Relaxed structures: Fm-3m Ag(100) on P4/nmm SrHBr(001)

2 cells of Ag(100) on 1 of SrHBr(001), with [010] along [100]; the film is strained by +3.2% and +3.2% in the plane and −4.4% along its normal. The learned potential PET-MAD placed the film on the substrate, for up to three pairs of terminations. DFT then relaxed up to 6 Å on each side of the interface, with the rest of the substrate held and the rest of the film rigid, and the same atoms of each slab alone.

The interface (Ag12Br6H6Sr6), relaxed in r2SCAN+rVV10:
30
Lattice="4.2132 0 0 0 4.2132 0 0 0 46.08" pbc="T T F"
Br 2.106 0.003 7.035
Sr 0.001 2.108 8.312
H 0.002 0.003 9.649
H 2.102 2.108 9.648
Sr 2.1 0.002 10.998
Br 0 2.107 12.175
Br 2.107 0 14.371
Sr 0 2.107 15.533
H 0 0 16.895
H 2.107 2.107 16.895
Sr 2.107 0 18.256
Br 0 2.107 19.418
Br 2.107 0 21.614
Sr 0.001 2.107 22.776
H 0 0 24.113
H 2.108 2.106 24.113
Sr 2.108 0 25.461
Br 0.002 2.107 26.606
Ag 1.157 1.053 29.383
Ag 3.196 3.227 29.382
Ag 3.24 1.095 31.299
Ag 1.116 3.184 31.296
Ag 1.124 1.086 33.223
Ag 3.233 3.192 33.223
Ag 3.233 1.085 35.192
Ag 1.126 3.192 35.192
Ag 1.123 1.085 37.151
Ag 3.23 3.191 37.151
Ag 3.228 1.086 39.059
Ag 1.121 3.193 39.059

The strained slab of Fm-3m Ag(100) alone (Ag12), relaxed in r2SCAN+rVV10:
12
Lattice="4.2132 0 0 0 4.2132 0 0 0 23.04" pbc="T T F"
Ag 1.138 1.092 6.689
Ag 3.244 3.199 6.689
Ag 3.245 1.092 8.602
Ag 1.138 3.199 8.602
Ag 1.139 1.092 10.525
Ag 3.246 3.198 10.525
Ag 3.246 1.091 12.491
Ag 1.14 3.198 12.491
Ag 1.137 1.09 14.45
Ag 3.243 3.197 14.45
Ag 3.242 1.092 16.358
Ag 1.135 3.199 16.358
